Relaxed surfaces of Pd3S (R32)

Miller indices refer to the conventional cell with roughly a = 5.0 Å, c = 9.7 Å. A slab's termination, or an adsorbate's site, needn't be the most stable one. Unless it was free, the lattice is the bulk crystal's, which may come from another functional.

A (10-11) slab (24 Pd and 8 S atoms), relaxed in r2SCAN with the first 14 atoms held:
32
Lattice="4.9248 0 0 0 7.1231 0 0 0 29.9219" pbc="T T F"
Pd 1.637 2.218 12.361
Pd 4.099 5.779 12.361
S 2.462 0.157 13.006
S 0 3.718 13.006
Pd 4.099 1.657 13.65
Pd 1.637 5.218 13.65
Pd 1.651 1.086 14.961
Pd 4.113 4.648 14.961
Pd 4.099 0.515 16.272
Pd 1.637 4.077 16.272
S 2.462 2.016 16.916
S 0 5.577 16.916
Pd 4.099 3.516 17.561
Pd 1.637 7.077 17.561
S 3.008 0.207 8.433
Pd 1.278 5.817 8.435
Pd 2.495 2.485 8.933
Pd 0.088 1.2 9.032
S 0.437 3.59 9.041
Pd 3.774 5.235 9.456
Pd 2.385 0.176 10.687
Pd 1.49 4.539 10.901
Pd 4.048 2.909 11.086
Pd 1.585 2.825 18.836
Pd 3.953 1.194 19.021
Pd 4.847 5.557 19.235
Pd 1.311 0.499 20.466
S 2.899 2.144 20.881
Pd 2.55 4.534 20.89
Pd 0.033 3.249 20.989
S 0.546 5.527 21.489
Pd 3.74 7.04 21.487

A (10-11) slab (12 Pd and 4 S atoms), relaxed in r2SCAN with the first 6 atoms held:
16
Lattice="4.3299 0 0 -1.5292 4.0509 0 0 0 28.6111" pbc="T T F"
Pd -0.893 2.608 12.361
S 1.272 2.115 13.006
Pd 2.498 0.263 13.65
Pd 0.045 1.976 14.961
Pd 1.907 3.665 16.272
S -0.258 3.172 16.916
Pd 0.837 0.147 7.614
S 2.18 1.355 8.884
Pd -0.073 2.186 9.196
Pd 2.068 3.622 9.939
Pd 1.532 0.923 11.081
Pd 0.736 1.278 17.733
Pd 2.863 2.784 18.843
Pd 2.916 0.442 20.308
Pd 0.719 1.975 20.515
S -0.74 3.762 20.938

A (0001) slab (30 Pd and 10 S atoms), relaxed in r2SCAN with the first 18 atoms held:
40
Lattice="4.9248 0 0 0 8.53 0 0 0 30.6075" pbc="T T F"
S 0 0 12.038
S 2.462 4.265 12.038
Pd 0.812 1.422 13.671
Pd 3.288 2.851 13.671
Pd 0.825 4.257 13.671
Pd 3.274 5.687 13.671
Pd 0.825 7.116 13.671
Pd 3.288 8.522 13.671
S 0 2.843 15.304
S 2.462 7.108 15.304
Pd 3.274 0 16.936
Pd 0.825 1.43 16.936
Pd 3.288 2.835 16.936
Pd 0.812 4.265 16.936
Pd 3.288 5.695 16.936
Pd 0.825 7.1 16.936
S 2.462 1.422 18.569
S 0 5.687 18.569
S 2.449 1.665 8.447
S 0.563 4.839 8.367
Pd 4.469 2.747 8.816
Pd 3.419 5.671 8.81
Pd 3.854 8.466 8.941
Pd 1.006 6.591 9.726
Pd 1.924 3.55 9.884
Pd 1.276 0.703 10.23
Pd 4.531 4.56 11.17
Pd 3.315 7.145 11.187
Pd 3.623 1.721 11.252
Pd 4.531 1.126 19.437
Pd 3.623 3.966 19.356
Pd 3.315 7.071 19.42
Pd 1.276 4.983 20.378
Pd 1.924 2.137 20.724
Pd 1.006 7.625 20.882
Pd 3.854 5.751 21.667
Pd 3.419 0.016 21.797
Pd 4.469 2.939 21.791
S 0.563 0.848 22.241
S 2.449 4.022 22.161
